Relaxed surfaces of Fe3Co (P4/mmm)

Miller indices refer to the conventional cell with roughly a = 4.0 Å, c = 2.8 Å. A slab's termination, or an adsorbate's site, needn't be the most stable one. Unless it was free, the lattice is the bulk crystal's, which may come from another functional.

A (100) slab with H added as an adsorbate (12 Co, 36 Fe and 1 H atoms, net moment 120.7 μB), relaxed in r2SCAN with the first 24 atoms held:
49
Lattice="5.6675 4.0215 0 -5.6675 4.0215 0 0 0 24.1939" pbc="T T F"
Fe -4.251 4.022 5.797
Fe -1.417 4.022 5.797
Fe 1.417 4.022 5.797
Fe 4.251 4.022 5.797
Co -2.834 2.011 5.897
Co 0 2.011 5.897
Co 2.834 2.011 5.897
Co 0 6.032 5.897
Fe 0 0 7.817
Fe -1.417 2.011 7.824
Fe 1.417 2.011 7.824
Fe -2.834 4.022 7.817
Fe 0 4.022 7.817
Fe 2.834 4.022 7.817
Fe -1.417 6.032 7.824
Fe 1.417 6.032 7.824
Co -2.834 2.011 9.842
Co 0 2.011 9.842
Co 2.834 2.011 9.842
Fe -4.251 4.022 9.842
Fe -1.417 4.022 9.842
Fe 1.417 4.022 9.842
Fe 4.251 4.022 9.842
Co 0 6.032 9.842
Fe -1.417 2.011 11.84
Fe 1.417 2.014 11.842
Fe -1.416 6.032 11.84
Fe 1.417 6.031 11.843
Fe -0.001 0.001 11.854
Fe -2.833 4.022 11.854
Fe -0.001 4.021 11.855
Fe 2.835 4.021 11.855
Co 0 2.013 13.859
Co 2.833 2.013 13.859
Fe -4.251 4.024 13.869
Fe -1.421 4.023 13.882
Fe 1.417 4.027 13.882
Fe 4.255 4.023 13.882
Co 0.002 6.031 13.857
Co 2.832 6.031 13.857
Fe -1.413 2.006 15.815
Fe 1.417 2.031 15.815
Fe -1.42 6.027 15.815
Fe 1.417 6.037 15.836
Fe -2.833 4.013 15.929
Fe -0.007 4.027 15.906
Fe 2.841 4.027 15.906
Fe 0 8.035 15.929
H -4.251 3.48 16.892

A (100) slab with H added as an adsorbate (12 Co, 36 Fe and 1 H atoms, net moment 120.7 μB), relaxed in r2SCAN with the first 24 atoms held:
49
Lattice="5.6675 4.0215 0 -5.6675 4.0215 0 0 0 24.1939" pbc="T T F"
Fe -4.251 4.022 5.797
Fe -1.417 4.022 5.797
Fe 1.417 4.022 5.797
Fe 4.251 4.022 5.797
Co -2.834 2.011 5.897
Co 0 2.011 5.897
Co 2.834 2.011 5.897
Co 0 6.032 5.897
Fe 0 0 7.817
Fe -1.417 2.011 7.824
Fe 1.417 2.011 7.824
Fe -2.834 4.022 7.817
Fe 0 4.022 7.817
Fe 2.834 4.022 7.817
Fe -1.417 6.032 7.824
Fe 1.417 6.032 7.824
Co -2.834 2.011 9.842
Co 0 2.011 9.842
Co 2.834 2.011 9.842
Fe -4.251 4.022 9.842
Fe -1.417 4.022 9.842
Fe 1.417 4.022 9.842
Fe 4.251 4.022 9.842
Co 0 6.032 9.842
Fe -1.416 2.01 11.843
Fe 1.417 2.011 11.842
Fe -1.417 6.032 11.842
Fe 1.416 6.031 11.843
Fe 0 0 11.852
Fe -2.834 4.02 11.854
Fe 0 4.022 11.852
Fe 2.834 4.024 11.854
Co 2.834 2.012 13.849
Co -2.834 2.012 13.861
Co 0.005 2.011 13.864
Fe -4.25 4.019 13.876
Fe -1.418 4.019 13.876
Fe 1.418 4.022 13.88
Fe 4.249 4.022 13.88
Co -0.005 6.033 13.864
Fe -1.413 2.013 15.816
Fe 1.415 2.007 15.841
Fe -1.415 6.029 15.841
Fe 1.413 6.035 15.816
Fe -2.834 4.031 15.908
Fe 0.003 4.017 15.914
Fe 2.834 4.036 15.909
Fe -0.003 8.039 15.914
H -2.834 5.59 16.844

A (100) slab with H added as an adsorbate (12 Co, 36 Fe and 1 H atoms, net moment 120.9 μB), relaxed in r2SCAN with the first 24 atoms held:
49
Lattice="5.6675 4.0215 0 -5.6675 4.0215 0 0 0 24.1939" pbc="T T F"
Fe 0 0 5.781
Fe -2.834 4.022 5.781
Fe 0 4.022 5.781
Fe 2.834 4.022 5.781
Fe -1.417 2.011 5.87
Fe 1.417 2.011 5.87
Fe -1.417 6.032 5.87
Fe 1.417 6.032 5.87
Co -2.834 2.011 7.833
Co 0 2.011 7.833
Co 2.834 2.011 7.833
Fe -4.251 4.022 7.814
Fe -1.417 4.022 7.814
Fe 1.417 4.022 7.814
Fe 4.251 4.022 7.814
Co 0 6.032 7.833
Fe 0 0 9.842
Fe -1.417 2.011 9.842
Fe 1.417 2.011 9.842
Fe -2.834 4.022 9.842
Fe 0 4.022 9.842
Fe 2.834 4.022 9.842
Fe -1.417 6.032 9.842
Fe 1.417 6.032 9.842
Co 0.001 2.011 11.844
Co 2.834 2.011 11.849
Co -0.001 6.033 11.844
Co 2.834 6.03 11.844
Fe -4.252 4.022 11.851
Fe -1.416 4.022 11.851
Fe 1.416 4.023 11.852
Fe 4.251 4.023 11.852
Fe -1.417 2.008 13.863
Fe 1.419 2.014 13.869
Fe -5.66 4.021 13.877
Fe -2.834 4.019 13.87
Fe -0.007 4.021 13.877
Fe 2.834 4.019 13.875
Fe -1.419 6.035 13.869
Fe 1.417 6.029 13.863
Co -0.013 2.016 15.79
Co -2.834 6.022 15.837
Co 0.013 6.037 15.79
Co 2.834 6.001 15.789
Fe -4.257 4.02 15.911
Fe -1.41 4.02 15.911
Fe 1.404 4.016 15.885
Fe 4.263 4.016 15.885
H -2.834 4.654 16.874

A (100) slab with N added as an adsorbate (12 Co, 36 Fe and 1 N atoms, net moment 119.6 μB), relaxed in r2SCAN with the first 24 atoms held:
49
Lattice="5.6675 4.0215 0 -5.6675 4.0215 0 0 0 24.1939" pbc="T T F"
Fe -4.251 4.022 5.797
Fe -1.417 4.022 5.797
Fe 1.417 4.022 5.797
Fe 4.251 4.022 5.797
Co -2.834 2.011 5.897
Co 0 2.011 5.897
Co 2.834 2.011 5.897
Co 0 6.032 5.897
Fe 0 0 7.817
Fe -1.417 2.011 7.824
Fe 1.417 2.011 7.824
Fe -2.834 4.022 7.817
Fe 0 4.022 7.817
Fe 2.834 4.022 7.817
Fe -1.417 6.032 7.824
Fe 1.417 6.032 7.824
Co -2.834 2.011 9.842
Co 0 2.011 9.842
Co 2.834 2.011 9.842
Fe -4.251 4.022 9.842
Fe -1.417 4.022 9.842
Fe 1.417 4.022 9.842
Fe 4.251 4.022 9.842
Co 0 6.032 9.842
Fe -1.412 2.011 11.836
Fe 1.412 2.011 11.836
Fe -1.42 6.032 11.841
Fe 1.42 6.032 11.841
Fe 0 0.003 11.857
Fe -2.834 4.022 11.859
Fe 0 4.019 11.857
Fe 2.834 4.022 11.859
Co -2.802 2.011 13.839
Co 2.802 2.011 13.839
Co 0 6.032 13.829
Co 0 2.011 13.864
Fe -4.256 4.011 13.89
Fe -1.412 4.032 13.89
Fe 1.412 4.032 13.89
Fe 4.256 4.011 13.89
Fe -1.367 2.011 15.826
Fe 1.367 2.011 15.826
Fe -1.56 6.032 15.811
Fe 1.56 6.032 15.811
Fe -2.834 4.022 15.909
Fe 2.834 4.022 15.909
Fe 0 4.114 15.987
Fe 0 7.95 15.987
N 0 6.032 16.693

A (100) slab with N added as an adsorbate (12 Co, 36 Fe and 1 N atoms, net moment 119.4 μB), relaxed in r2SCAN with the first 24 atoms held:
49
Lattice="5.6675 4.0215 0 -5.6675 4.0215 0 0 0 24.1939" pbc="T T F"
Fe -4.251 4.022 5.797
Fe -1.417 4.022 5.797
Fe 1.417 4.022 5.797
Fe 4.251 4.022 5.797
Co -2.834 2.011 5.897
Co 0 2.011 5.897
Co 2.834 2.011 5.897
Co 0 6.032 5.897
Fe 0 0 7.817
Fe -1.417 2.011 7.824
Fe 1.417 2.011 7.824
Fe -2.834 4.022 7.817
Fe 0 4.022 7.817
Fe 2.834 4.022 7.817
Fe -1.417 6.032 7.824
Fe 1.417 6.032 7.824
Co -2.834 2.011 9.842
Co 0 2.011 9.842
Co 2.834 2.011 9.842
Fe -4.251 4.022 9.842
Fe -1.417 4.022 9.842
Fe 1.417 4.022 9.842
Fe 4.251 4.022 9.842
Co 0 6.032 9.842
Fe -1.417 2.01 11.846
Fe 1.417 2.01 11.847
Fe 0.008 4.021 11.844
Fe 2.826 4.021 11.844
Fe -1.416 6.031 11.846
Fe 1.417 6.031 11.848
Fe -5.665 4.021 11.852
Fe -2.836 4.021 11.852
Fe -1.374 4.02 13.846
Fe 4.207 4.02 13.846
Co -2.84 2.022 13.872
Co 0.007 1.997 13.87
Fe -4.251 4.02 13.861
Fe 1.417 4.02 13.881
Co -2.841 6.019 13.87
Co 0.006 6.043 13.872
Fe -1.414 2.01 15.818
Fe -1.419 6.032 15.818
Fe 1.417 1.916 15.907
Fe -2.617 4.02 15.878
Fe 0.063 4.022 15.927
Fe 2.771 4.022 15.927
Fe 5.45 4.02 15.878
Fe 1.417 6.127 15.907
N -4.251 4.026 16.591

A (100) slab (12 Co and 36 Fe atoms, net moment 121.1 μB), relaxed in r2SCAN with the first 24 atoms held:
48
Lattice="5.6675 4.0215 0 -5.6675 4.0215 0 0 0 24.1939" pbc="T T F"
Fe -4.251 4.022 5.797
Fe -1.417 4.022 5.797
Fe 1.417 4.022 5.797
Fe 4.251 4.022 5.797
Co -2.834 2.011 5.897
Co 0 2.011 5.897
Co 2.834 2.011 5.897
Co 0 6.032 5.897
Fe 0 0 7.817
Fe -1.417 2.011 7.824
Fe 1.417 2.011 7.824
Fe -2.834 4.022 7.817
Fe 0 4.022 7.817
Fe 2.834 4.022 7.817
Fe -1.417 6.032 7.824
Fe 1.417 6.032 7.824
Co -2.834 2.011 9.842
Co 0 2.011 9.842
Co 2.834 2.011 9.842
Fe -4.251 4.022 9.842
Fe -1.417 4.022 9.842
Fe 1.417 4.022 9.842
Fe 4.251 4.022 9.842
Co 0 6.032 9.842
Fe -1.417 2.011 11.841
Fe 1.417 2.011 11.841
Fe -1.417 6.032 11.84
Fe 1.417 6.032 11.84
Fe 0 0 11.856
Fe -2.834 4.022 11.855
Fe 0 4.022 11.856
Fe 2.834 4.022 11.855
Co -2.833 2.011 13.857
Co 0 2.011 13.856
Co 2.833 2.011 13.857
Fe -4.251 4.021 13.88
Fe -1.417 4.022 13.88
Fe 1.417 4.022 13.88
Fe 4.251 4.021 13.88
Co 0 6.032 13.855
Fe -1.414 2.011 15.819
Fe 1.414 2.011 15.819
Fe -1.422 6.032 15.818
Fe 1.422 6.032 15.818
Fe -2.834 4.022 15.914
Fe 0 4.026 15.916
Fe 2.834 4.022 15.914
Fe 0 8.038 15.916
